Relaxed surfaces of Li8Nb2O9 (P-1)

Miller indices refer to the conventional cell with roughly a = 5.9 Å, b = 8.8 Å, c = 15.2 Å, alpha = 87.1°, beta = 79.1°, gamma = 70.7°. A slab's termination, or an adsorbate's site, needn't be the most stable one. Unless it was free, the lattice is the bulk crystal's, which may come from another functional.

A (010) slab (64 Li, 16 Nb and 72 O atoms), relaxed in r2SCAN:
152
Lattice="5.8455 0 0 -2.8489 14.8738 0 0 0 29.8098" pbc="T T F"
Li 4.102 5.273 7.231
O 2.054 3.618 7.326
O -0.21 6.514 7.291
Li 0.694 8.453 7.412
O 2.165 9.531 7.445
Li 3.402 10.846 7.422
O 2.057 0.79 7.51
O 5.113 0.98 7.48
Li 1.006 10.934 7.522
O -0.51 3.774 7.637
Li 3.438 8.249 7.624
O -0.738 9.842 7.743
O 2.283 12.609 7.711
Li -2.378 14.213 7.672
Li 0.832 14.588 7.711
Nb 0.742 2.097 7.768
Li 3.708 2.437 7.763
Nb 1.031 5.278 7.862
O 2.6 6.282 7.891
Li 2.179 9.657 9.313
O 0.769 2.177 9.613
Nb -0.737 9.758 9.601
Nb 2.198 12.737 9.638
O 0.812 14.102 9.646
O 0.773 5.122 9.716
O 0.712 11.247 9.71
O -2.234 14.068 9.672
Li 2.145 0.525 9.784
Li 5.054 0.717 9.806
Li -0.632 3.594 9.77
Li -0.632 7.011 9.772
Li 2.225 7.217 9.773
O 0.674 8.417 9.777
O 3.77 8.354 9.771
O 3.675 11.196 9.775
O 3.689 2.408 9.896
Li 2.154 3.523 9.916
Li -0.721 12.78 9.981
Li 0.738 2.177 11.6
O 2.199 12.636 11.628
O -0.654 6.547 11.694
O 2.142 6.619 11.702
Li 3.754 7.919 11.745
Li 0.642 8.113 11.734
Li 0.654 11.403 11.742
Nb 3.692 2.211 11.823
O -0.658 3.762 11.819
O 2.21 3.809 11.817
O -0.677 9.818 11.8
Li -2.096 11.411 11.754
Li 0.813 14.135 11.772
Li -2.224 14.23 11.773
O 5.066 0.911 11.886
O 2.261 0.972 11.878
Nb 0.78 5.292 11.917
O -0.716 12.81 11.952
Li 3.676 5.335 12.107
Li 2.182 12.571 13.537
O 3.683 8.394 13.737
O 3.647 2.446 13.841
O 0.746 5.238 13.772
O 0.721 8.34 13.765
Nb -0.69 9.599 13.797
Nb -0.734 12.836 13.842
Li 5.049 0.407 13.895
Li 2.284 0.718 13.869
Li 2.362 4.015 13.935
Li 4.986 3.99 13.917
Li -0.724 6.762 13.909
Li 2.258 7.002 13.868
O 0.652 11.223 13.861
O -2.077 11.261 13.873
O 0.751 14.031 13.982
O -2.101 14.136 13.973
O 3.678 5.418 14.063
Li 2.215 9.819 14.105
Li 0.744 5.281 15.705
O -0.719 9.683 15.747
O 5.06 0.964 15.837
O 2.208 1.069 15.828
O 5.036 3.839 15.937
O 2.307 3.877 15.948
Li 0.7 8.098 15.942
Li 3.683 8.339 15.901
Li -2.027 11.11 15.893
Li 0.597 11.085 15.875
Li 0.675 14.382 15.941
Li -2.09 14.694 15.915
Nb 3.693 2.265 15.968
Nb 3.649 5.501 16.012
O 2.237 6.76 16.045
O 2.213 9.863 16.038
O -0.688 12.654 15.969
O -0.724 6.706 16.072
Li 0.777 2.529 16.273
Li -0.717 9.766 17.703
O 3.675 2.29 17.858
Nb 2.179 9.809 17.893
O 0.698 14.128 17.932
O -2.108 14.19 17.924
Li 5.183 0.87 18.036
Li 2.145 0.965 18.037
O 3.636 5.283 18.01
O 0.749 11.291 17.993
O 3.617 11.338 17.991
Nb -0.733 12.889 17.987
Li 2.305 3.697 18.068
Li 5.054 3.689 18.056
Li 2.316 6.987 18.076
Li -0.796 7.181 18.065
O 0.816 8.481 18.108
O 3.613 8.553 18.116
O 0.759 2.464 18.182
Li 2.221 12.923 18.21
Li 3.68 2.32 19.829
Li 0.804 11.577 19.894
O -0.73 12.692 19.914
O -0.716 3.905 20.035
O -0.812 6.746 20.039
O 2.285 6.683 20.032
Li 0.733 7.884 20.037
Li 3.591 8.089 20.038
Li 3.59 11.506 20.04
Li -2.095 14.384 20.004
Li 0.814 14.575 20.026
O 5.193 1.033 20.138
O 2.247 3.854 20.1
O 2.186 9.978 20.093
O 2.146 0.998 20.163
Nb 0.761 2.363 20.172
Nb 3.696 5.342 20.209
O 2.189 12.923 20.197
Li 0.78 5.443 20.497
O 0.358 8.818 21.918
Nb 1.927 9.822 21.948
Li -0.749 12.663 22.047
Nb 2.217 13.003 22.042
Li 2.127 0.513 22.099
Li 5.336 0.887 22.138
O 0.675 2.491 22.099
O 3.696 5.258 22.067
Li -0.48 6.851 22.185
O 3.469 11.327 22.173
Li 1.953 4.166 22.288
O -2.155 14.12 22.329
O 0.902 14.31 22.3
Li -0.443 4.254 22.388
O 0.794 5.57 22.365
Li 2.264 6.647 22.398
O 3.168 8.586 22.519
O 0.905 11.482 22.484
Li -1.144 9.827 22.579

A (001) slab (32 Li, 8 Nb and 36 O atoms), relaxed in r2SCAN:
76
Lattice="5.8455 0 0 2.9038 8.268 0 0 0 28.9995" pbc="T T F"
Li 3.692 1.018 7.828
Li 0.655 1.032 7.903
O 3.644 2.907 7.981
O 6.499 2.945 8.017
Li 6.527 5.055 7.973
Li 3.673 5.269 7.969
O 3.616 7.381 8.008
O 6.517 7.403 7.99
O 2.157 5.276 9.121
Nb 7.972 7.216 9.136
Nb 5.04 3.073 9.207
Li 2.161 3.319 9.168
O 5.074 5.007 9.259
O 5.091 1.01 9.368
Li 5.072 6.968 9.371
Li 3.491 5.128 10.61
Li 6.655 5.124 10.614
O 3.622 3.062 10.767
O 6.512 3.079 10.81
O 3.5 7.171 10.803
O 6.632 7.161 10.784
Li 0.572 0.955 10.999
Li 3.735 0.965 10.974
O 2.188 5.082 12.144
O 2.161 1.118 12.152
Li 5.057 7.441 12.195
Li 5.063 2.76 12.296
Nb 2.117 3.023 12.275
O 5.068 0.792 12.368
Nb 7.991 7.144 12.422
O 3.554 3.084 13.567
O 6.603 3.1 13.628
O 6.531 7.001 13.623
Li 3.579 0.975 13.705
O 3.567 7.046 13.675
Li 3.517 5.049 13.932
Li 0.667 0.972 13.961
Li 6.575 5.043 14.154
Li 5.023 3.022 14.845
Li 5.086 7.092 15.038
Li 2.236 3.015 15.068
O 2.186 1.019 15.325
Li 8.019 7.089 15.295
O 5.067 1.064 15.377
O 2.199 4.981 15.433
O 4.996 4.965 15.371
Nb 3.607 0.921 16.577
O 6.53 7.273 16.632
Nb 3.636 5.042 16.725
Li 6.535 5.304 16.703
Li 0.695 0.623 16.805
O 3.591 6.946 16.847
O 3.565 2.982 16.855
Li 5.181 7.109 18
Li 7.864 7.099 18.025
O 2.253 0.893 18.197
O 4.967 0.904 18.216
O 2.13 5.003 18.233
O 5.086 4.985 18.189
Li 2.262 2.936 18.39
Li 4.943 2.941 18.385
Li 0.681 1.097 19.629
O 6.507 7.054 19.631
O 6.524 3.057 19.74
Li 3.592 4.746 19.832
Nb 6.558 4.991 19.793
Nb 3.626 0.848 19.863
O 3.595 2.788 19.878
O 2.137 0.683 20.992
O 5.081 0.662 21.009
Li 2.08 2.795 21.03
Li 5.071 3.01 21.027
O 5.099 5.119 20.983
O 2.109 5.157 21.019
Li 5.098 7.032 21.097
Li 7.906 7.046 21.171
